Relaxed structures from a DFT study of SiH3Cl adsorbed on Si(111), with one H on each top Si atom

They can include metastable forms and reference structures, such as a clean host or a free molecule. Learned potentials proposed many of the starting structures, and made any amorphous part.

A slab (ClH21Si55), relaxed in r2SCAN+rVV10 with the first 27 atoms held:
77
Lattice="11.531 0 0 -5.7655 9.9862 0 0 0 27" pbc="T T F"
H 1.922 1.11 5
H 5.766 1.11 5
H 9.609 1.11 5
H 0 4.438 5
H 3.844 4.438 5
H 7.687 4.438 5
H -1.922 7.767 5
H 1.922 7.767 5
H 5.766 7.767 5
Si 1.922 1.11 6.496
Si 5.766 1.11 6.496
Si 9.609 1.11 6.496
Si 0 4.438 6.496
Si 3.844 4.438 6.496
Si 7.687 4.438 6.496
Si -1.922 7.767 6.496
Si 1.922 7.767 6.496
Si 5.766 7.767 6.496
Si 0 0 7.28
Si 3.844 0 7.28
Si 7.687 0 7.28
Si -1.922 3.329 7.28
Si 1.922 3.329 7.28
Si 5.766 3.329 7.28
Si -3.844 6.657 7.28
Si 0 6.657 7.28
Si 3.844 6.657 7.28
Si 0.001 0.001 9.629
Si 3.844 0 9.629
Si 7.687 0.001 9.63
Si -1.922 3.328 9.631
Si 1.922 3.329 9.629
Si 5.767 3.328 9.63
Si -3.842 6.657 9.629
Si 0 6.657 9.629
Si 3.843 6.657 9.626
Si 0.001 2.219 10.418
Si 3.844 2.219 10.415
Si 7.689 2.219 10.424
Si -1.92 5.547 10.418
Si 1.923 5.548 10.415
Si 5.765 5.548 10.411
Si -3.843 8.876 10.416
Si 0.001 8.876 10.415
Si 3.844 8.875 10.411
Si 0.002 2.22 12.77
Si 3.843 2.219 12.766
Si 7.69 2.219 12.78
Si -1.919 5.547 12.77
Si 1.923 5.547 12.765
Si 5.765 5.548 12.76
Si -3.843 8.876 12.768
Si 0.001 8.874 12.766
Si 3.845 8.874 12.76
Si 1.923 1.109 13.53
Si 5.763 1.106 13.527
Si 9.615 1.103 13.528
Si 0.004 4.439 13.533
Si 3.846 4.438 13.527
Si 7.685 4.444 13.528
Si -1.92 7.766 13.531
Si 1.925 7.766 13.527
Si 5.766 7.765 13.526
H 1.926 1.109 15.026
H 5.748 1.097 15.023
H 9.629 1.078 15.022
H 0.018 4.446 15.027
H 3.85 4.439 15.023
H 7.671 4.47 15.021
H -1.919 7.767 15.027
H 1.927 7.769 15.023
H 5.762 7.763 15.022
H 7.86 0.925 16.997
H 6.643 3.027 16.974
Cl 9.509 3.286 17.228
Si 7.756 2.275 17.591
H 7.569 2.183 19.054

A slab (ClH21Si55), relaxed in r2SCAN+rVV10 with the first 27 atoms held:
77
Lattice="11.531 0 0 -5.7655 9.9862 0 0 0 27" pbc="T T F"
H 1.922 1.11 5
H 5.766 1.11 5
H 9.609 1.11 5
H 0 4.438 5
H 3.844 4.438 5
H 7.687 4.438 5
H -1.922 7.767 5
H 1.922 7.767 5
H 5.766 7.767 5
Si 1.922 1.11 6.496
Si 5.766 1.11 6.496
Si 9.609 1.11 6.496
Si 0 4.438 6.496
Si 3.844 4.438 6.496
Si 7.687 4.438 6.496
Si -1.922 7.767 6.496
Si 1.922 7.767 6.496
Si 5.766 7.767 6.496
Si 0 0 7.28
Si 3.844 0 7.28
Si 7.687 0 7.28
Si -1.922 3.329 7.28
Si 1.922 3.329 7.28
Si 5.766 3.329 7.28
Si -3.844 6.657 7.28
Si 0 6.657 7.28
Si 3.844 6.657 7.28
Si 3.845 0 9.628
Si 7.688 0 9.631
Si 11.53 -0.001 9.63
Si -1.923 3.329 9.629
Si 1.92 3.329 9.626
Si 5.766 3.328 9.628
Si -3.843 6.657 9.629
Si 0 6.659 9.63
Si 3.844 6.659 9.63
Si 0 2.219 10.414
Si 3.842 2.22 10.41
Si 7.687 2.219 10.418
Si -1.921 5.548 10.417
Si 1.922 5.548 10.412
Si 5.766 5.547 10.413
Si -3.842 8.877 10.414
Si 0.001 8.877 10.42
Si 3.845 8.877 10.425
Si -0.001 2.219 12.764
Si 3.84 2.221 12.758
Si 7.686 2.219 12.771
Si -1.921 5.548 12.769
Si 1.922 5.547 12.761
Si 5.767 5.545 12.763
Si -3.839 8.877 12.764
Si 0 8.88 12.774
Si 3.847 8.877 12.782
Si 1.922 1.11 13.526
Si 5.758 1.116 13.528
Si 9.61 1.114 13.535
Si 0.002 4.438 13.528
Si 3.844 4.439 13.525
Si 7.689 4.438 13.53
Si -1.92 7.767 13.532
Si 1.921 7.763 13.528
Si 5.775 7.762 13.525
H 1.924 1.111 15.022
H 5.732 1.136 15.02
H 9.619 1.133 15.029
H 0.006 4.438 15.023
H 3.843 4.438 15.021
H 7.686 4.44 15.026
H 1.911 7.736 15.023
H 5.797 7.747 15.02
H -1.924 7.767 15.028
H 4.161 8.899 16.533
Cl 7.365 0.031 17.253
Si 3.179 8.755 17.628
H 2.673 7.368 17.69
H 3.784 9.143 18.919

A slab (ClH21Si55), relaxed in r2SCAN+rVV10 with the first 27 atoms held:
77
Lattice="11.531 0 0 -5.7655 9.9862 0 0 0 27" pbc="T T F"
H 1.922 1.11 5
H 5.766 1.11 5
H 9.609 1.11 5
H 0 4.438 5
H 3.844 4.438 5
H 7.687 4.438 5
H -1.922 7.767 5
H 1.922 7.767 5
H 5.766 7.767 5
Si 1.922 1.11 6.496
Si 5.766 1.11 6.496
Si 9.609 1.11 6.496
Si 0 4.438 6.496
Si 3.844 4.438 6.496
Si 7.687 4.438 6.496
Si -1.922 7.767 6.496
Si 1.922 7.767 6.496
Si 5.766 7.767 6.496
Si 0 0 7.28
Si 3.844 0 7.28
Si 7.687 0 7.28
Si -1.922 3.329 7.28
Si 1.922 3.329 7.28
Si 5.766 3.329 7.28
Si -3.844 6.657 7.28
Si 0 6.657 7.28
Si 3.844 6.657 7.28
Si 0.001 0.001 9.629
Si 3.845 0.001 9.628
Si 7.687 0.002 9.629
Si -1.922 3.329 9.629
Si 1.922 3.329 9.629
Si 5.766 3.333 9.631
Si -3.844 6.658 9.63
Si 0.001 6.658 9.628
Si 3.846 6.658 9.63
Si 0.001 2.22 10.416
Si 3.845 2.22 10.414
Si 7.687 2.221 10.417
Si -1.92 5.549 10.414
Si 1.924 5.549 10.415
Si 5.767 5.55 10.427
Si -3.842 8.878 10.413
Si 0.001 8.876 10.414
Si 3.844 8.878 10.414
Si 0.001 2.221 12.768
Si 3.845 2.221 12.765
Si 7.688 2.223 12.77
Si 1.923 5.549 12.767
Si -1.919 5.55 12.764
Si 5.768 5.554 12.784
Si -3.841 8.88 12.763
Si 0.002 8.874 12.764
Si 3.844 8.88 12.764
Si 1.925 1.111 13.528
Si 5.766 1.107 13.524
Si 9.609 1.111 13.53
Si 0.002 4.44 13.529
Si 3.844 4.438 13.532
Si 7.694 4.442 13.533
Si -1.921 7.768 13.528
Si 1.925 7.768 13.529
Si 5.768 7.779 13.531
H 1.927 1.11 15.024
H 5.76 1.097 15.019
H 9.609 1.109 15.026
H 0.001 4.441 15.025
H 3.827 4.429 15.027
H 7.714 4.442 15.027
H -1.921 7.768 15.024
H 1.926 7.769 15.025
H 5.769 7.809 15.024
H 6.504 3.021 16.863
Cl 5.716 5.768 17.266
H 4.186 3.329 17.52
Si 5.58 3.773 17.737
H 5.961 3.605 19.155
